Relaxed crystal structures

LiSc2Re (Fm-3m), relaxed in r2SCAN:
{"group": "Fm-3m", "cell": {"a": 6.57}, "sites": [["Li", "4a", 0, 0, 0], ["Re", "4b", 0.5, 0.5, 0.5], ["Sc", "8c", 0.25, 0.25, 0.25]]}
